Relaxed point defects in LiSi2Cu3O6 (C2/m)

Each is one defect in a periodic cell, named by the atoms that it adds and removes. Nearby atoms may have rearranged, and its site needn't be the most stable one. Unless it was free, the lattice is the bulk crystal's, which may come from another functional.

One O vacancy (Cu24Li8O47Si16, charge +2), loosely relaxed in r2SCAN:
95
Lattice="-7.9489 0 -5.6297 1.6059 -8.2693 -5.6229 -1.6059 -8.2693 5.6229" pbc="T T T"
Cu -7.128 -12.401 -8.426
Cu -4.706 -8.247 -8.424
Cu -7.145 -4.124 -8.426
O -7.325 -12.422 -6.574
O -4.665 -10.888 -6.579
O -7.058 -9.804 -6.586
O -2.283 -9.761 -6.591
O -4.949 -8.269 -6.584
O -0.177 -8.248 -6.588
O -7.071 -6.725 -6.574
O -4.676 -5.668 -6.591
O -7.334 -4.12 -6.573
O -2.293 -6.738 -6.534
Li -5.554 -12.409 -5.562
Si -7.942 -11.019 -5.626
Si -3.163 -10.962 -5.636
Si -5.567 -9.645 -5.633
Si -0.777 -9.627 -5.631
Li -7.942 -8.27 -5.637
Li 1.539 -8.288 -5.611
Li -3.175 -8.245 -5.606
Si -5.568 -6.885 -5.621
Si -0.804 -6.878 -5.604
Si -7.944 -5.499 -5.615
Si -3.172 -5.512 -5.628
Li -5.562 -4.142 -5.632
Si -7.943 -2.741 -5.622
O -6.437 -13.985 -4.698
O -3.741 -12.429 -4.699
O -6.438 -10.88 -4.674
O -1.67 -10.866 -4.686
O -4.059 -9.795 -4.679
O 0.725 -9.786 -4.666
O -6.178 -8.272 -4.675
O -1.388 -8.266 -4.657
O -4.071 -6.727 -4.669
O 0.719 -6.73 -4.665
O -3.793 -4.121 -4.703
O -6.434 -2.586 -4.664
O -6.454 -5.666 -4.641
O -1.674 -5.644 -4.645
Cu -3.958 -4.097 -2.874
Cu -4.015 -15.277 -2.786
Cu -6.314 -13.889 -2.832
Cu -1.679 -13.851 -2.798
Cu -3.96 -12.464 -2.839
Cu -6.364 -10.974 -2.822
Cu -1.577 -10.972 -2.818
Cu -8.748 -9.687 -2.812
Cu -3.958 -9.707 -2.831
Cu 0.798 -9.69 -2.809
Cu -6.357 -8.274 -2.83
Cu -1.578 -8.268 -2.811
Cu -3.975 -6.848 -2.825
Cu 0.79 -6.826 -2.801
Cu -1.592 -5.54 -2.794
Cu -6.36 -2.712 -2.81
Cu -1.574 -2.705 -2.818
Cu -3.96 -1.383 -2.837
Cu -6.333 -5.61 -2.741
O -4.159 -12.415 -0.984
O -6.272 -10.867 -0.969
O -1.489 -10.883 -0.956
O -3.87 -9.82 -0.984
O -6.561 -8.25 -0.964
O -1.779 -8.272 -0.962
O -8.762 -6.747 -1.014
O -3.898 -6.719 -0.953
O -4.115 -4.058 -1.029
O -1.492 -2.583 -0.959
O -1.536 -13.913 -0.943
O -8.654 -9.768 -0.943
O -1.526 -5.646 -0.932
O -6.189 -5.822 -0.706
Li -4.73 -8.345 -0.174
Si -7.369 -6.946 -0.13
Si -4.626 -5.36 -0.13
Si -0.055 -13.753 0.008
Li -2.401 -12.397 0.009
Si -4.76 -11.036 -0.029
Si -7.147 -9.673 -0.007
Si -2.376 -9.663 -0.005
Si -2.371 -6.913 -0.008
Li -2.326 -4.085 0.02
O -3.274 -10.875 0.944
O -5.642 -9.771 0.923
O -3.032 -8.268 0.938
O -0.902 -6.738 0.947
O -0.604 -12.395 0.974
O -0.887 -9.791 0.957
O -7.699 -8.226 0.97
O -3.345 -5.701 0.964
O -0.609 -4.122 0.975
Cu -3.255 -8.261 2.793
Cu -0.845 -6.851 2.773

One O vacancy (Cu24Li8O47Si16, charge +1, atomic moments summing to 0.6 μB), loosely relaxed in r2SCAN:
95
Lattice="-7.9489 0 -5.6297 1.6059 -8.2693 -5.6229 -1.6059 -8.2693 5.6229" pbc="T T T"
Cu -4.716 -8.25 -8.423
Cu -7.145 -4.132 -8.433
O -7.327 -12.416 -6.578
O -4.669 -10.884 -6.576
O -7.059 -9.802 -6.583
O -2.283 -9.777 -6.587
O -4.949 -8.271 -6.578
O -0.173 -8.258 -6.592
O -7.064 -6.732 -6.574
O -2.29 -6.733 -6.586
O -4.68 -5.665 -6.581
O -7.334 -4.129 -6.578
Li -5.556 -12.409 -5.568
Si -7.944 -11.022 -5.629
Si -3.165 -10.981 -5.635
Si -5.564 -9.645 -5.627
Si -0.779 -9.632 -5.631
Li -7.941 -8.271 -5.635
Li 1.557 -8.283 -5.625
Li -3.171 -8.248 -5.636
Si -5.562 -6.889 -5.617
Si -0.806 -6.885 -5.633
Si -7.943 -5.508 -5.621
Si -3.169 -5.521 -5.641
Li -5.559 -4.144 -5.627
Si -7.946 -2.75 -5.626
O -6.449 -13.967 -4.682
O -3.752 -12.415 -4.685
O -6.44 -10.881 -4.673
O -1.667 -10.869 -4.684
O -4.057 -9.796 -4.676
O 0.722 -9.792 -4.67
O -6.177 -8.273 -4.664
O -1.398 -8.266 -4.669
O -4.061 -6.737 -4.669
O 0.712 -6.735 -4.674
O -1.674 -5.655 -4.669
O -3.786 -4.131 -4.693
O -6.442 -2.603 -4.668
O -6.451 -5.669 -4.647
Cu -3.996 -15.128 -2.937
Cu -3.965 -4.111 -2.855
Cu -6.324 -13.871 -2.82
Cu -1.638 -13.839 -2.807
Cu -3.965 -12.453 -2.828
Cu -6.365 -10.976 -2.819
Cu -1.58 -10.975 -2.819
Cu -8.749 -9.69 -2.817
Cu -3.965 -9.702 -2.822
Cu 0.803 -9.688 -2.811
Cu -6.354 -8.268 -2.808
Cu -1.582 -8.266 -2.818
Cu -3.98 -6.849 -2.811
Cu 0.798 -6.836 -2.808
Cu -1.588 -5.555 -2.812
Cu -8.738 -4.135 -2.809
Cu -6.362 -2.713 -2.811
Cu -1.58 -2.703 -2.817
Cu -3.967 -1.37 -2.827
Cu -6.345 -5.592 -2.748
O -1.521 -13.919 -0.953
O -4.162 -12.405 -0.975
O -6.278 -10.87 -0.965
O -1.495 -10.879 -0.957
O -8.657 -9.784 -0.952
O -3.884 -9.803 -0.968
O -1.778 -8.269 -0.965
O -8.72 -6.744 -0.99
O -4.136 -4.088 -1.006
O -1.495 -2.593 -0.958
O -6.543 -8.251 -0.934
O -3.908 -6.735 -0.932
O -1.514 -5.659 -0.948
O -6.219 -5.769 -0.772
Li -4.748 -8.316 -0.072
Si -7.309 -6.934 -0.062
Si -4.664 -5.403 -0.072
Si -0.04 -13.766 0.004
Li -2.399 -12.399 0.001
Si -4.77 -11.032 -0.016
Si -7.158 -9.67 0.001
Si -2.382 -9.656 -0.005
Si -2.37 -6.905 -0.003
Li -2.343 -4.101 0
O -3.274 -10.874 0.945
O -5.658 -9.791 0.938
O -3.008 -8.267 0.945
O -0.889 -6.742 0.948
O -0.61 -12.398 0.965
O -0.885 -9.795 0.952
O -7.768 -8.262 0.962
O -3.286 -5.664 0.953
O -0.613 -4.13 0.966
Cu -3.249 -8.254 2.794
Cu -0.821 -6.851 2.789

One Si vacancy (Cu24Li8O48Si15, charge -4), relaxed in r2SCAN:
95
Lattice="-7.9489 0 -5.6297 1.6059 -8.2693 -5.6229 -1.6059 -8.2693 5.6229" pbc="T T T"
Cu -7.143 -9.644 -8.43
Cu -4.759 -8.256 -8.438
O -7.263 -12.179 -6.685
O -4.676 -10.862 -6.578
O -2.301 -9.835 -6.589
O -7.06 -9.675 -6.561
O -0.198 -8.317 -6.59
O -4.942 -8.247 -6.569
O -2.395 -6.795 -6.566
O -7.063 -6.721 -6.569
O -4.711 -5.641 -6.558
O -7.327 -4.133 -6.578
Li -5.751 -12.509 -5.626
Si -3.191 -11.042 -5.628
Si -5.582 -9.638 -5.631
Si -0.8 -9.643 -5.62
Li -3.18 -8.275 -5.635
Si -5.569 -6.876 -5.615
Si -0.725 -6.861 -5.633
Si -3.171 -5.532 -5.639
Li -5.56 -4.129 -5.62
O -3.772 -12.408 -4.671
O -1.674 -10.905 -4.682
O -6.429 -10.829 -4.672
O -4.057 -9.796 -4.677
O 0.706 -9.817 -4.67
O -1.506 -8.337 -4.699
O -4.086 -6.732 -4.66
O -1.715 -5.668 -4.68
O -6.459 -5.644 -4.659
O -3.79 -4.141 -4.667
O -6.448 -2.621 -4.675
O -6.221 -13.982 -4.575
O -6.165 -8.239 -4.649
O 0.554 -6.934 -4.57
Cu -3.976 -15.123 -2.815
Cu -6.338 -13.876 -2.808
Cu -1.615 -13.876 -2.822
Cu -3.976 -12.429 -2.815
Cu -8.736 -12.345 -2.813
Cu 0.783 -12.345 -2.817
Cu -6.367 -10.989 -2.819
Cu -1.584 -10.988 -2.811
Cu -3.976 -9.704 -2.815
Cu -6.347 -8.278 -2.787
Cu -1.605 -8.278 -2.844
Cu -8.706 -6.849 -2.823
Cu -3.976 -6.845 -2.816
Cu 0.754 -6.85 -2.808
Cu -6.384 -5.551 -2.793
Cu -1.568 -5.551 -2.836
Cu -3.976 -4.142 -2.816
Cu -6.397 -2.714 -2.809
Cu -1.556 -2.714 -2.821
Cu -3.976 -1.447 -2.815
O -1.731 -13.982 -1.054
O -8.506 -6.934 -1.06
O -4.18 -12.408 -0.958
O -1.524 -10.829 -0.959
O -8.658 -9.818 -0.959
O -3.895 -9.795 -0.954
O -1.787 -8.238 -0.981
O -3.868 -6.732 -0.971
O -1.493 -5.645 -0.971
O -4.161 -4.141 -0.964
O -1.505 -2.622 -0.956
O -6.278 -10.905 -0.948
O -6.446 -8.337 -0.931
O -6.237 -5.669 -0.95
Li -0.001 -16.34 0
Li -2.202 -12.509 -0.005
Si -0.002 -11.091 -0.001
Si -4.761 -11.041 -0.002
Si -7.152 -9.643 -0.01
Si -2.37 -9.637 0
Li -4.772 -8.275 0.005
Li -0.002 -8.258 0
Si -7.228 -6.861 0.004
Si -2.385 -6.876 -0.016
Si -4.78 -5.531 0.009
Si -0.001 -5.497 -0.001
Li -2.393 -4.129 -0.011
Si -0.002 -2.742 0
O -3.276 -10.861 0.947
O -0.892 -9.676 0.931
O -3.01 -8.247 0.939
O -5.558 -6.794 0.935
O -0.89 -6.72 0.938
O -3.241 -5.64 0.929
O -0.625 -4.134 0.947
O -5.652 -9.835 0.959
O -7.754 -8.317 0.96
O -0.689 -12.178 1.054
Cu -0.809 -9.644 2.8
Cu -3.193 -8.256 2.808

One Si vacancy (Cu24Li8O48Si15, charge -3, atomic moments summing to 1 μB), relaxed in r2SCAN:
95
Lattice="-7.9489 0 -5.6297 1.6059 -8.2693 -5.6229 -1.6059 -8.2693 5.6229" pbc="T T T"
Cu -7.144 -9.657 -8.43
Cu -4.761 -8.269 -8.442
O -7.281 -12.186 -6.687
O -4.676 -10.862 -6.578
O -2.3 -9.832 -6.59
O -7.064 -9.682 -6.564
O -0.198 -8.316 -6.59
O -4.943 -8.249 -6.578
O -2.386 -6.789 -6.571
O -7.063 -6.721 -6.575
O -4.706 -5.646 -6.566
O -7.33 -4.133 -6.58
Li -5.753 -12.509 -5.633
Si -3.191 -11.038 -5.628
Si -5.581 -9.637 -5.631
Si -0.8 -9.647 -5.621
Li -3.184 -8.277 -5.637
Si -5.57 -6.882 -5.617
Si -0.738 -6.873 -5.627
Si -3.172 -5.526 -5.634
Li -5.56 -4.129 -5.624
O -3.774 -12.408 -4.666
O -1.675 -10.902 -4.678
O -6.426 -10.831 -4.672
O -4.058 -9.795 -4.677
O 0.706 -9.814 -4.668
O -1.5 -8.328 -4.699
O -4.085 -6.73 -4.664
O -1.715 -5.668 -4.678
O -6.457 -5.647 -4.663
O -3.791 -4.14 -4.668
O -6.447 -2.622 -4.674
O -6.238 -13.994 -4.581
O -6.167 -8.241 -4.647
O 0.558 -6.916 -4.572
Cu -3.977 -15.103 -2.815
Cu -6.31 -13.888 -2.815
Cu -1.643 -13.888 -2.815
Cu -3.976 -12.417 -2.815
Cu -8.739 -12.331 -2.813
Cu 0.787 -12.329 -2.817
Cu -6.365 -10.979 -2.82
Cu -1.586 -10.978 -2.81
Cu -3.976 -9.699 -2.815
Cu -6.341 -8.276 -2.786
Cu -1.611 -8.276 -2.843
Cu -8.702 -6.854 -2.82
Cu 0.75 -6.856 -2.811
Cu -3.976 -6.843 -2.815
Cu -6.375 -5.554 -2.798
Cu -1.577 -5.554 -2.833
Cu -3.977 -4.14 -2.815
Cu -6.388 -2.711 -2.81
Cu -1.564 -2.712 -2.819
Cu -3.977 -1.453 -2.816
O -8.509 -6.917 -1.059
O -1.714 -13.994 -1.049
O -4.177 -12.409 -0.964
O -6.276 -10.902 -0.952
O -1.526 -10.832 -0.958
O -8.659 -9.814 -0.963
O -3.894 -9.795 -0.953
O -1.785 -8.241 -0.982
O -3.867 -6.73 -0.966
O -6.238 -5.667 -0.953
O -1.496 -5.646 -0.969
O -4.162 -4.14 -0.962
O -1.505 -2.621 -0.955
O -6.453 -8.329 -0.931
Li -0.001 -16.343 -0.001
Li -2.199 -12.508 0.003
Si -0.002 -11.08 0
Si -4.761 -11.039 -0.002
Si -7.154 -9.648 -0.01
Si -2.372 -9.637 0
Li -4.769 -8.277 0.007
Li -0.002 -8.255 0
Si -7.214 -6.872 -0.004
Si -2.382 -6.881 -0.013
Si -4.781 -5.527 0.004
Si -0.002 -5.498 -0.001
Li -2.392 -4.129 -0.007
Si -0.001 -2.74 0
O -3.276 -10.862 0.949
O -0.888 -9.682 0.934
O -3.008 -8.248 0.947
O -5.566 -6.789 0.941
O -0.889 -6.72 0.945
O -3.246 -5.645 0.936
O -0.623 -4.132 0.949
O -5.653 -9.832 0.959
O -7.753 -8.316 0.959
O -0.672 -12.185 1.057
Cu -0.808 -9.657 2.799
Cu -3.191 -8.269 2.811

One interstitial Si atom (Cu24Li8O48Si17, charge +4), loosely relaxed in r2SCAN:
97
Lattice="-7.9489 0 -5.6297 1.6059 -8.2693 -5.6229 -1.6059 -8.2693 5.6229" pbc="T T T"
Cu -7.129 -12.402 -8.422
Cu -4.801 -8.273 -8.44
Cu -7.131 -4.141 -8.421
O -7.323 -12.422 -6.571
O -4.677 -10.896 -6.581
O -7.07 -9.811 -6.569
O -4.943 -8.272 -6.591
O -7.069 -6.732 -6.569
O -4.677 -5.648 -6.581
O -7.324 -4.122 -6.57
O -2.297 -9.794 -6.527
O -0.16 -8.272 -6.508
O -2.297 -6.749 -6.525
Li -5.565 -12.411 -5.601
Si -7.928 -11.042 -5.616
Si -3.18 -11.028 -5.607
Si -5.566 -9.651 -5.631
Si -0.785 -9.654 -5.577
Li -7.944 -8.272 -5.629
Li -3.178 -8.272 -5.584
Si -5.566 -6.892 -5.631
Si -0.784 -6.889 -5.577
Si -7.928 -5.502 -5.616
Si -3.181 -5.515 -5.606
Li -5.565 -4.132 -5.602
Li 1.56 -8.271 -5.514
O -6.413 -13.968 -4.669
O -3.784 -12.459 -4.67
O -6.449 -10.873 -4.651
O -1.679 -10.898 -4.651
O -4.067 -9.823 -4.678
O -6.177 -8.272 -4.69
O -4.067 -6.721 -4.677
O -6.45 -5.67 -4.651
O -1.679 -5.645 -4.652
O -3.784 -4.084 -4.67
O -6.413 -2.576 -4.668
O 0.721 -9.822 -4.639
O -1.397 -8.271 -4.617
O 0.721 -6.721 -4.638
Cu -3.892 -9.783 -2.859
Cu -6.513 -8.271 -2.889
Cu -3.893 -6.76 -2.859
Cu -6.402 -13.82 -2.807
Cu -1.581 -13.809 -2.801
Cu -3.97 -12.406 -2.823
Cu -6.353 -10.96 -2.792
Cu -1.551 -11.017 -2.811
Cu 0.788 -9.707 -2.788
Cu -1.607 -8.271 -2.77
Cu 0.789 -6.836 -2.788
Cu -6.353 -5.584 -2.791
Cu -1.552 -5.525 -2.811
Cu -3.97 -4.137 -2.823
Cu -6.401 -2.725 -2.807
Cu -1.581 -2.734 -2.801
Cu -4.127 -14.944 -2.711
Cu -4.126 -1.6 -2.712
Li -4.798 -8.272 -1.138
O -4.154 -12.426 -0.976
O -1.482 -10.91 -0.958
O -8.708 -9.8 -0.968
O -3.857 -9.841 -0.991
O -6.627 -8.272 -1.013
O -8.708 -6.743 -0.968
O -3.857 -6.702 -0.99
O -1.482 -5.633 -0.958
O -4.153 -4.117 -0.976
O -1.517 -13.941 -0.943
O -6.247 -10.81 -0.902
O -1.835 -8.272 -0.887
O -6.247 -5.733 -0.901
O -1.517 -2.602 -0.942
Si -4.724 -11.078 -0.055
Si -7.252 -9.633 -0.06
Si -7.251 -6.91 -0.06
Si -4.725 -5.465 -0.055
Si -0.019 -13.774 0.014
Li -2.366 -12.437 0.022
Si -2.352 -9.729 -0.048
Si -2.352 -6.814 -0.048
Li -2.366 -4.106 0.022
Si -0.018 -2.768 0.014
O -3.28 -10.867 0.949
O -7.769 -8.272 0.947
O -3.281 -5.676 0.949
O -0.599 -12.403 0.982
O -0.921 -9.789 0.961
O -5.562 -9.631 0.978
O -3.182 -8.271 1.007
O -5.562 -6.912 0.978
O -0.921 -6.755 0.961
O -0.599 -4.14 0.981
Si -4.761 -8.272 1.594
Cu -0.809 -9.742 2.808
Cu -0.81 -6.801 2.809
Cu -2.901 -8.271 2.968

One interstitial Si atom (Cu24Li8O48Si17, charge +3, atomic moments summing to 0.9 μB), loosely relaxed in r2SCAN:
97
Lattice="-7.9489 0 -5.6297 1.6059 -8.2693 -5.6229 -1.6059 -8.2693 5.6229" pbc="T T T"
Cu -7.135 -12.403 -8.423
Cu -4.78 -8.272 -8.444
Cu -7.136 -4.14 -8.422
O -7.327 -12.419 -6.572
O -4.676 -10.895 -6.58
O -7.069 -9.808 -6.57
O -4.941 -8.272 -6.592
O -7.069 -6.735 -6.569
O -4.677 -5.648 -6.58
O -7.327 -4.124 -6.572
O -2.294 -9.8 -6.503
O -0.158 -8.272 -6.482
O -2.294 -6.744 -6.503
Li -5.565 -12.41 -5.609
Si -7.932 -11.039 -5.616
Si -3.176 -11.031 -5.6
Si -5.563 -9.652 -5.633
Si -0.786 -9.652 -5.567
Li -7.943 -8.272 -5.633
Li -3.175 -8.272 -5.582
Si -5.563 -6.891 -5.633
Si -0.786 -6.891 -5.566
Si -7.932 -5.504 -5.616
Si -3.176 -5.513 -5.601
Li -5.565 -4.134 -5.61
Li 1.566 -8.272 -5.52
O -6.412 -13.963 -4.673
O -3.787 -12.46 -4.67
O -6.45 -10.873 -4.658
O -4.07 -9.822 -4.675
O -6.177 -8.272 -4.693
O -4.07 -6.721 -4.675
O -6.45 -5.67 -4.658
O -3.787 -4.083 -4.67
O -6.411 -2.58 -4.673
O -1.674 -10.907 -4.637
O 0.726 -9.824 -4.632
O -1.404 -8.272 -4.604
O 0.726 -6.719 -4.632
O -1.674 -5.636 -4.637
Cu -3.902 -9.787 -2.86
Cu -6.514 -8.272 -2.894
Cu -3.902 -6.756 -2.86
Cu -6.397 -13.813 -2.811
Cu -1.592 -13.832 -2.798
Cu -3.97 -12.415 -2.819
Cu -6.355 -10.972 -2.802
Cu -1.554 -11.023 -2.8
Cu 0.794 -9.707 -2.787
Cu -1.595 -8.271 -2.766
Cu 0.794 -6.836 -2.786
Cu -6.355 -5.572 -2.802
Cu -1.555 -5.52 -2.8
Cu -3.971 -4.129 -2.82
Cu -6.397 -2.73 -2.811
Cu -1.592 -2.712 -2.798
Cu -4.144 -14.956 -2.703
Cu -4.144 -1.587 -2.703
Li -4.797 -8.272 -1.11
O -4.154 -12.424 -0.967
O -8.704 -9.802 -0.965
O -3.855 -9.846 -1.003
O -6.632 -8.272 -1.028
O -8.704 -6.741 -0.964
O -3.854 -6.697 -1.002
O -4.154 -4.12 -0.967
O -1.516 -13.943 -0.936
O -1.485 -10.906 -0.949
O -6.255 -10.828 -0.921
O -1.817 -8.272 -0.901
O -6.255 -5.715 -0.921
O -1.486 -5.637 -0.95
O -1.516 -2.601 -0.936
Si -4.735 -11.065 -0.053
Si -7.233 -9.637 -0.06
Si -7.233 -6.907 -0.06
Si -4.735 -5.478 -0.053
Si -0.015 -13.776 0.014
Li -2.37 -12.432 0.025
Si -2.362 -9.713 -0.044
Si -2.362 -6.831 -0.044
Li -2.37 -4.111 0.025
Si -0.015 -2.767 0.014
O -3.285 -10.859 0.948
O -5.569 -9.637 0.927
O -7.764 -8.271 0.939
O -5.568 -6.906 0.928
O -3.285 -5.684 0.948
O -0.6 -12.401 0.981
O -0.919 -9.786 0.959
O -3.173 -8.271 0.958
O -0.919 -6.758 0.959
O -0.6 -4.142 0.981
Si -4.756 -8.272 1.616
Cu -0.808 -9.737 2.808
Cu -0.808 -6.806 2.809
Cu -2.881 -8.271 2.98

O in place of one Li atom (Cu24Li7O49Si16, charge +1), relaxed in r2SCAN:
96
Lattice="-7.9489 0 -5.6297 1.6059 -8.2693 -5.6229 -1.6059 -8.2693 5.6229" pbc="T T T"
O -6.412 -8.27 -8.57
Cu -4.591 -8.273 -8.448
O -7.34 -12.406 -6.619
O -4.677 -10.881 -6.615
O -7.072 -9.837 -6.615
O -2.296 -9.804 -6.612
O -4.873 -8.27 -6.579
O -0.217 -8.269 -6.632
O -7.072 -6.7 -6.617
O -2.295 -6.735 -6.614
O -4.675 -5.66 -6.616
O -7.34 -4.131 -6.617
Li -5.566 -12.418 -5.652
Si -3.174 -11.029 -5.655
Si -5.554 -9.653 -5.66
Si -0.768 -9.633 -5.665
Si -5.552 -6.887 -5.661
Si -0.768 -6.906 -5.667
Si -3.172 -5.51 -5.657
Li -5.564 -4.123 -5.652
Li -3.154 -8.27 -5.611
O -6.454 -13.941 -4.694
O -3.788 -12.406 -4.698
O -6.443 -10.875 -4.695
O -1.688 -10.876 -4.704
O 0.659 -9.901 -4.689
O -4.066 -9.809 -4.693
O -6.189 -8.269 -4.724
O -1.39 -8.269 -4.688
O -4.063 -6.73 -4.695
O 0.657 -6.634 -4.69
O -6.439 -5.665 -4.696
O -1.685 -5.662 -4.705
O -3.785 -4.134 -4.698
O -6.454 -2.599 -4.692
Cu -1.591 -13.838 -2.855
Cu 0.721 -9.881 -2.854
Cu -6.367 -8.269 -2.862
Cu 0.721 -6.659 -2.855
Cu -1.592 -2.7 -2.852
Cu -3.969 -15.11 -2.847
Cu -6.337 -13.78 -2.849
Cu -8.743 -12.371 -2.844
Cu -3.973 -12.399 -2.846
Cu -6.357 -10.963 -2.839
Cu -1.616 -10.98 -2.846
Cu -3.982 -9.697 -2.84
Cu -1.655 -8.27 -2.85
Cu -3.98 -6.842 -2.841
Cu -6.353 -5.577 -2.84
Cu -1.615 -5.558 -2.846
Cu -8.74 -4.168 -2.846
Cu -3.971 -4.141 -2.846
Cu -6.337 -2.76 -2.847
Cu -3.969 -1.43 -2.845
O -1.508 -13.93 -1.011
O -4.164 -12.402 -0.996
O -6.274 -10.874 -0.985
O -1.506 -10.877 -0.989
O -8.652 -9.829 -1.003
O -3.89 -9.795 -0.985
O -6.555 -8.271 -1.017
O -1.777 -8.271 -0.991
O -8.65 -6.707 -1.004
O -3.889 -6.744 -0.985
O -6.273 -5.666 -0.986
O -1.505 -5.662 -0.988
O -4.164 -4.137 -0.995
O -1.508 -2.608 -1.009
Li 0.001 -8.27 -0.064
Si 0.002 -13.811 -0.044
Li -2.387 -12.415 -0.034
Si -4.778 -11.025 -0.034
Si -0.002 -11.037 -0.017
Si -7.191 -9.634 -0.04
Si -2.39 -9.648 -0.029
Li -4.789 -8.27 -0.029
Si -7.19 -6.905 -0.04
Si -2.389 -6.892 -0.03
Si -4.778 -5.515 -0.034
Si 0.001 -5.504 -0.018
Li -2.386 -4.123 -0.031
Si 0.002 -2.726 -0.042
O -0.608 -12.392 0.933
O -3.27 -10.88 0.919
O -5.654 -9.811 0.923
O -0.887 -9.798 0.927
O -7.668 -8.27 0.945
O -2.999 -8.27 0.934
O -5.653 -6.729 0.922
O -0.886 -6.744 0.924
O -3.268 -5.658 0.917
O -0.605 -4.15 0.932
Cu -0.81 -9.692 2.789
Cu -3.181 -8.27 2.789
Cu -0.807 -6.846 2.787

O in place of one Li atom (Cu24Li7O49Si16, charge -1), loosely relaxed in r2SCAN:
96
Lattice="-7.9489 0 -5.6297 1.6059 -8.2693 -5.6229 -1.6059 -8.2693 5.6229" pbc="T T T"
Cu -7.15 -12.346 -8.42
Cu -4.776 -8.271 -8.426
Cu -7.15 -4.201 -8.422
O -7.349 -12.381 -6.565
O -7.079 -9.789 -6.555
O -4.964 -8.27 -6.565
O -0.262 -8.271 -6.55
O -7.079 -6.754 -6.557
O -7.35 -4.161 -6.568
O -4.692 -10.877 -6.546
O -2.307 -9.803 -6.549
O -2.308 -6.738 -6.547
O -4.694 -5.663 -6.548
Li -5.576 -12.414 -5.6
Si -3.176 -11.02 -5.603
Si -5.576 -9.646 -5.603
Si -0.767 -9.625 -5.597
Li -3.171 -8.271 -5.609
Si -5.577 -6.894 -5.603
Si -0.768 -6.918 -5.596
Si -3.179 -5.522 -5.603
Li -5.576 -4.127 -5.601
Li -7.978 -8.271 -5.504
O -6.456 -10.876 -4.651
O -1.683 -10.879 -4.652
O -4.073 -9.794 -4.652
O -4.075 -6.749 -4.651
O -1.685 -5.663 -4.654
O -6.449 -13.922 -4.618
O -3.797 -12.398 -4.646
O 0.689 -9.836 -4.624
O -6.185 -8.27 -4.642
O -1.42 -8.272 -4.611
O 0.688 -6.707 -4.624
O -6.458 -5.664 -4.65
O -3.798 -4.142 -4.646
O -6.45 -2.62 -4.618
Cu -3.948 -15.156 -2.793
Cu -6.353 -13.847 -2.777
Cu -1.624 -13.817 -2.789
Cu -3.982 -12.417 -2.791
Cu -6.339 -11.005 -2.793
Cu -1.609 -10.98 -2.802
Cu -8.703 -9.982 -2.789
Cu -3.99 -9.689 -2.796
Cu 0.796 -9.677 -2.788
Cu -6.356 -8.271 -2.784
Cu -1.584 -8.271 -2.771
Cu -3.99 -6.853 -2.796
Cu 0.796 -6.866 -2.79
Cu -8.709 -6.568 -2.789
Cu -1.61 -5.562 -2.803
Cu -6.343 -5.538 -2.792
Cu -3.982 -4.125 -2.792
Cu -6.353 -2.695 -2.777
Cu -1.623 -2.726 -2.79
Cu -3.949 -1.384 -2.793
O -1.526 -10.885 -0.952
O -1.526 -5.657 -0.952
O -1.511 -13.939 -0.933
O -4.176 -12.41 -0.937
O -6.277 -10.888 -0.934
O -8.629 -9.927 -0.936
O -3.901 -9.81 -0.946
O -6.574 -8.271 -0.939
O -1.755 -8.271 -0.923
O -3.901 -6.732 -0.945
O -8.632 -6.619 -0.936
O -6.279 -5.654 -0.934
O -4.175 -4.132 -0.938
O -1.51 -2.604 -0.935
Si -0.012 -13.813 0.042
Li -2.399 -12.419 0.011
Si -4.794 -11.028 0.018
Si -0.016 -11.039 0.004
Si -7.202 -9.638 0.026
Si -2.409 -9.648 0.02
Li -4.803 -8.271 0.01
Si -7.204 -6.904 0.026
Si -2.41 -6.894 0.02
Si -4.794 -5.513 0.017
Si -0.016 -5.503 0.003
Li -2.399 -4.122 0.014
Si -0.013 -2.731 0.041
O -3.059 -8.27 0.923
O -0.621 -12.415 0.975
O -3.29 -10.884 0.968
O -0.9 -9.87 0.961
O -5.674 -9.808 0.965
O -7.761 -8.271 0.987
O -5.674 -6.733 0.964
O -0.901 -6.671 0.962
O -3.291 -5.658 0.968
O -0.621 -4.128 0.977
Cu -3.21 -8.267 2.836
O -1.227 -8.277 2.884
